Relaxed structures: R-3c PrAlO3(11-20) on Pm-3m SrTiO3(110)

1 cell of PrAlO3(11-20) on 2 of SrTiO3(110), with [1-10-1] along [1-10]; the film is strained by +4.4% and +3.4% in the plane and −2.0% along its normal. The learned potential PET-MAD placed the film on the substrate, for up to three pairs of terminations. DFT then relaxed up to 6 Å on each side of the interface, with the rest of the substrate held and the rest of the film rigid, and the same atoms of each slab alone.

The interface (14 Al, 84 O, 14 Pr, 14 Sr and 14 Ti atoms), relaxed in r2SCAN+rVV10:
140
Lattice="0 5.5182 0 -7.804 0 0 0 0 50.4" pbc="T T F"
O -5.85 4.438 6.698
O -1.948 4.438 6.698
O -7.802 2.602 7.604
O -3.9 2.602 7.604
Ti -5.852 3.034 7.727
Ti -1.95 3.034 7.727
Sr -7.802 0.075 7.78
Sr -3.901 0.075 7.78
O -5.852 1.203 9.017
O -1.95 1.203 9.017
O -5.854 3.964 9.277
O -1.952 3.964 9.277
Ti -5.851 0.065 10.504
Ti -1.949 0.065 10.504
O -3.902 5.502 10.512
O 0 5.502 10.512
Sr -7.803 2.793 10.55
Sr -3.901 2.793 10.55
O -5.853 1.38 11.897
O -1.951 1.38 11.897
O -5.853 4.139 11.897
O -1.951 4.139 11.897
Sr -3.902 0 13.277
Sr 0 0 13.277
Ti -5.853 2.759 13.277
O -3.902 2.759 13.277
Ti -1.951 2.759 13.277
O 0 2.759 13.277
O -5.853 1.38 14.656
O -1.951 1.38 14.656
O -5.853 4.139 14.656
O -1.951 4.139 14.656
Ti -5.853 0 16.036
O -3.902 0 16.036
Ti -1.951 0 16.036
O 0 0 16.036
Sr -3.902 2.759 16.036
Sr 0 2.759 16.036
O -5.853 1.38 17.415
O -1.951 1.38 17.415
O -5.853 4.139 17.415
O -1.951 4.139 17.415
Sr -3.902 0 18.795
Sr 0 0 18.795
Ti -5.853 2.759 18.795
O -3.902 2.759 18.795
Ti -1.951 2.759 18.795
O 0 2.759 18.795
O -1.925 1.346 20.138
O -5.872 4.173 20.139
O -5.874 1.411 20.205
O -1.934 4.108 20.205
O -3.901 0.009 21.488
Sr -3.903 2.758 21.532
Sr -0.001 2.759 21.534
Ti -1.965 0.004 21.556
O -7.803 5.511 21.615
Ti -5.847 5.513 21.556
O -2.015 1.455 22.856
O -5.77 4.064 22.855
O -5.797 1.321 22.994
O -2.024 4.198 22.993
O -0.001 2.78 24.22
Sr -7.802 0.002 24.301
Sr -3.903 0 24.305
Ti -1.941 2.734 24.313
Ti -5.864 2.785 24.314
O -3.902 2.742 24.476
O -1.827 1.279 25.572
O -5.945 4.246 25.57
O -5.968 1.506 25.797
O -1.874 4.017 25.797
O -3.904 0.037 26.887
Al -1.964 0.013 26.983
Pr -3.899 2.756 27.013
Pr -0.003 2.772 26.99
Al -5.844 5.512 26.983
O -0.002 5.486 27.162
O -2.053 1.552 28.153
O -5.715 3.975 28.155
O -5.756 1.234 28.426
O -2.091 4.289 28.423
O -0.001 2.787 29.432
Pr -3.909 0.007 29.568
Pr -0.003 0.002 29.613
Al -5.86 2.759 29.602
Al -1.949 2.769 29.604
O -3.904 2.74 29.762
O -1.81 1.242 30.778
O -5.98 4.288 30.776
O -6.002 1.532 31.035
O -1.823 3.996 31.035
O -3.905 0.006 32.041
Al -5.856 0.006 32.217
Al -1.953 0.006 32.217
Pr -3.907 2.766 32.236
Pr -0.004 2.765 32.199
O -0.003 0.003 32.393
O -2.073 1.464 33.429
O -5.734 4.065 33.428
O -5.736 1.306 33.619
O -2.077 4.224 33.618
O -0.003 2.765 34.654
Pr -3.906 0.006 34.812
Pr -0.005 0.007 34.85
Al -5.855 2.765 34.831
Al -1.954 2.765 34.83
O -3.905 2.762 35.007
O -1.832 1.306 36.042
O -5.975 4.223 36.042
O -5.979 1.465 36.232
O -1.834 4.065 36.233
O -3.905 0.006 37.268
Al -5.856 0.006 37.444
Al -1.953 0.006 37.445
Pr -0.004 2.765 37.426
Pr -3.907 2.766 37.463
O -0.003 0.003 37.62
O -2.051 1.565 38.589
O -5.754 3.966 38.588
O -5.763 1.234 38.927
O -2.049 4.297 38.928
O -0.003 2.765 40.009
Pr -3.907 0.008 40.09
Pr -0.006 0.009 40.082
Al -5.844 2.768 40.083
Al -1.966 2.763 40.083
O -3.905 2.763 40.206
O -1.905 1.213 41.112
O -5.904 4.319 41.113
O -5.9 1.52 41.704
O -1.912 4.012 41.704
O -3.907 0.005 42.647
Al -1.931 0.232 42.624
Al -5.878 5.301 42.623
O -0.005 0.005 42.745
Pr -3.907 2.769 42.776
Pr -0.005 2.768 42.798
O -1.968 1.714 43.685
O -5.845 3.818 43.684

The strained slab of R-3c PrAlO3(11-20) alone (14 Al, 42 O and 14 Pr atoms), relaxed in r2SCAN+rVV10:
70
Lattice="0 5.5182 0 -7.804 0 0 0 0 30.72" pbc="T T F"
O -5.87 1.71 6.545
O -1.944 3.82 6.543
Pr -3.902 2.762 7.448
O -3.904 0.012 7.49
Pr -0.001 2.77 7.461
Al -5.83 0.235 7.59
Al -1.98 5.293 7.59
O 0.001 5.512 7.595
O -1.992 1.543 8.492
O -5.803 3.983 8.496
O -5.806 1.179 9.122
O -2.011 4.347 9.121
O -0.002 2.771 9.973
Pr -3.906 0.006 10.125
Pr -0.003 0.002 10.109
Al -5.87 2.762 10.117
Al -1.938 2.765 10.118
O -3.903 2.756 10.186
O -1.851 1.205 11.247
O -5.949 4.322 11.247
O -5.961 1.598 11.623
O -1.851 3.929 11.623
O -3.904 0.005 12.571
Al -5.854 0.005 12.747
Al -1.952 0.005 12.747
Pr -0.003 2.764 12.729
Pr -3.906 2.765 12.766
O -0.002 0.002 12.923
O -2.072 1.463 13.959
O -5.733 4.064 13.958
O -5.735 1.305 14.149
O -2.076 4.223 14.149
O -0.002 2.764 15.184
Pr -3.905 0.005 15.342
Pr -0.004 0.006 15.38
Al -5.854 2.764 15.361
Al -1.952 2.764 15.36
O -3.904 2.761 15.537
O -1.831 1.305 16.572
O -5.974 4.222 16.572
O -5.978 1.464 16.762
O -1.833 4.064 16.763
O -3.904 0.005 17.798
Al -5.854 0.005 17.974
Al -1.952 0.005 17.975
Pr -3.906 2.765 17.993
Pr -0.003 2.764 17.956
O -0.002 0.002 18.15
O -2.05 1.564 19.119
O -5.753 3.964 19.118
O -5.762 1.233 19.457
O -2.047 4.296 19.458
O -0.002 2.764 20.539
Pr -3.906 0.007 20.62
Pr -0.005 0.008 20.612
Al -5.842 2.767 20.613
Al -1.965 2.762 20.613
O -3.904 2.762 20.736
O -1.903 1.212 21.642
O -5.903 4.318 21.643
O -5.899 1.519 22.234
O -1.911 4.011 22.234
O -3.906 0.004 23.177
Al -1.93 0.231 23.154
Al -5.877 5.3 23.153
O -0.004 0.004 23.275
Pr -3.905 2.768 23.306
Pr -0.004 2.767 23.328
O -1.967 1.713 24.215
O -5.844 3.817 24.214

The interface (14 Al, 84 O, 14 Pr, 14 Sr and 14 Ti atoms), relaxed in r2SCAN+rVV10:
140
Lattice="0 5.5182 0 -7.804 0 0 0 0 50.4" pbc="T T F"
O -5.85 4.438 6.673
O -1.948 4.438 6.673
O -7.802 2.602 7.579
O -3.9 2.602 7.579
Ti -5.852 3.034 7.702
Ti -1.95 3.034 7.702
Sr -7.802 0.075 7.755
Sr -3.901 0.075 7.755
O -5.852 1.203 8.992
O -1.95 1.203 8.992
O -5.854 3.964 9.252
O -1.952 3.964 9.252
Ti -5.851 0.065 10.479
Ti -1.949 0.065 10.479
Sr -7.803 2.793 10.525
Sr -3.901 2.793 10.525
O -3.902 5.502 10.487
O 0 5.502 10.487
O -5.853 1.38 11.872
O -1.951 1.38 11.872
O -5.853 4.139 11.872
O -1.951 4.139 11.872
Sr -3.902 0 13.252
Sr 0 0 13.252
Ti -5.853 2.759 13.252
O -3.902 2.759 13.252
Ti -1.951 2.759 13.252
O 0 2.759 13.252
O -5.853 1.38 14.631
O -1.951 1.38 14.631
O -5.853 4.139 14.631
O -1.951 4.139 14.631
Ti -5.853 0 16.011
O -3.902 0 16.011
Ti -1.951 0 16.011
O 0 0 16.011
Sr -3.902 2.759 16.011
Sr 0 2.759 16.011
O -5.853 1.38 17.39
O -1.951 1.38 17.39
O -5.853 4.139 17.39
O -1.951 4.139 17.39
Sr -3.902 0 18.77
Sr 0 0 18.77
Ti -5.853 2.759 18.77
O -3.902 2.759 18.77
Ti -1.951 2.759 18.77
O 0 2.759 18.77
O -1.925 1.345 20.113
O -5.874 4.173 20.113
O -5.873 1.411 20.18
O -1.932 4.107 20.18
O -3.901 0.005 21.461
Ti -1.968 0.003 21.531
Sr -3.905 2.758 21.506
Sr -0.003 2.759 21.508
Ti -5.85 5.514 21.531
O -7.802 5.514 21.591
O -2.021 1.456 22.83
O -5.772 4.064 22.83
O -5.791 1.321 22.969
O -2.021 4.199 22.969
O -0.001 2.771 24.193
Sr -3.904 0 24.28
Sr -0.001 0 24.276
Ti -1.942 2.734 24.288
Ti -5.865 2.785 24.289
O -3.902 2.75 24.453
O -1.833 1.278 25.546
O -5.954 4.244 25.546
O -5.962 1.504 25.771
O -1.864 4.017 25.771
O -3.904 0.021 26.86
Al -1.964 0.011 26.958
Pr -3.901 2.758 26.989
Pr -0.002 2.765 26.965
Al -5.844 5.511 26.958
O -0.002 5.501 27.138
O -2.063 1.55 28.128
O -5.722 3.975 28.131
O -5.745 1.235 28.399
O -2.084 4.287 28.399
O -0.002 2.776 29.406
Pr -3.906 0.005 29.542
Pr -0.002 0 29.589
Al -5.86 2.757 29.577
Al -1.948 2.767 29.579
O -3.904 2.748 29.738
O -1.813 1.24 30.753
O -5.984 4.284 30.753
O -5.999 1.528 31.008
O -1.819 3.995 31.009
O -3.904 0.004 32.015
Al -5.855 0.003 32.191
Al -1.953 0.003 32.192
Pr -3.907 2.763 32.211
Pr -0.004 2.762 32.174
O -0.003 0 32.368
O -2.072 1.462 33.404
O -5.733 4.063 33.403
O -5.736 1.303 33.594
O -2.076 4.221 33.593
O -0.002 2.763 34.629
Pr -3.905 0.003 34.787
Pr -0.005 0.004 34.824
Al -5.855 2.762 34.806
Al -1.953 2.762 34.805
O -3.905 2.76 34.982
O -1.831 1.304 36.017
O -5.974 4.221 36.017
O -5.978 1.462 36.207
O -1.834 4.062 36.208
O -3.904 0.004 37.243
Al -5.855 0.003 37.419
Al -1.953 0.003 37.419
Pr -3.907 2.763 37.438
Pr -0.004 2.762 37.401
O -0.003 0 37.595
O -2.054 1.556 38.57
O -5.722 1.394 38.715
O -5.723 4.145 38.752
O -2.095 4.287 38.888
O -0.008 2.873 39.932
Al -5.839 2.748 40.063
Al -1.966 2.764 40.061
Pr -7.781 5.428 40.065
Pr -3.929 5.516 40.052
O -3.899 2.711 40.218
O -1.81 1.217 41.11
O -6.025 1.304 41.2
O -5.884 4.083 41.541
O -1.921 4.006 41.653
O -3.917 0.033 42.571
Al -1.905 0.149 42.574
Al -5.892 0.178 42.601
Pr -7.799 2.616 42.749
Pr -3.9 2.6 42.778
O -7.795 5.415 42.766
O -1.954 1.63 43.654
O -5.843 1.657 43.708

The strained slab of R-3c PrAlO3(11-20) alone (14 Al, 42 O and 14 Pr atoms), relaxed in r2SCAN+rVV10:
70
Lattice="0 5.5182 0 -7.804 0 0 0 0 32" pbc="T T F"
O -1.959 1.675 7.124
O -5.835 1.635 7.188
O -3.888 5.33 8.046
Pr -7.796 2.589 8.05
Pr -3.898 2.652 8.129
Al -2.016 0.209 8.222
O -0.024 0.119 8.301
Al -5.778 0.165 8.256
O -5.859 4.019 9.174
O -1.95 4.117 9.312
O -2.236 1.331 9.614
O -5.622 1.222 9.723
O -7.801 2.628 10.543
Pr -0.029 0.012 10.763
Al -5.873 2.771 10.757
Al -1.934 2.751 10.754
Pr -3.868 5.41 10.76
O -3.914 2.944 10.911
O -6.044 4.3 11.91
O -1.814 1.377 12.078
O -1.775 4.126 12.065
O -5.96 1.582 12.249
O -3.905 0.003 13.212
Al -5.856 0.003 13.387
Al -1.954 0.002 13.388
Pr -3.908 2.763 13.407
Pr -0.004 2.762 13.37
O -0.004 0 13.564
O -2.073 1.461 14.6
O -5.734 4.062 14.599
O -5.736 1.303 14.79
O -2.077 4.221 14.79
O -0.003 2.762 15.825
Pr -3.906 0.003 15.983
Pr -0.006 0.004 16.02
Al -5.856 2.762 16.002
Al -1.954 2.762 16.001
O -3.906 2.759 16.178
O -1.832 1.303 17.213
O -5.975 4.22 17.213
O -5.979 1.461 17.403
O -1.835 4.062 17.404
O -3.905 0.003 18.439
Al -5.856 0.003 18.615
Al -1.954 0.002 18.616
Pr -3.908 2.763 18.634
Pr -0.004 2.762 18.597
O -0.004 0 18.791
O -2.055 1.555 19.767
O -5.723 1.393 19.911
O -5.724 4.144 19.948
O -2.095 4.286 20.084
O -0.009 2.872 21.128
Pr -3.93 5.515 21.248
Al -5.839 2.748 21.259
Al -1.967 2.763 21.258
Pr -7.782 5.427 21.261
O -3.9 2.71 21.414
O -1.811 1.216 22.306
O -6.026 1.304 22.396
O -5.885 4.082 22.737
O -1.922 4.006 22.849
O -3.918 0.032 23.767
Al -1.906 0.148 23.77
Al -5.893 0.178 23.797
Pr -7.8 2.615 23.945
Pr -3.9 2.599 23.974
O -7.796 5.414 23.962
O -1.955 1.629 24.851
O -5.844 1.656 24.904
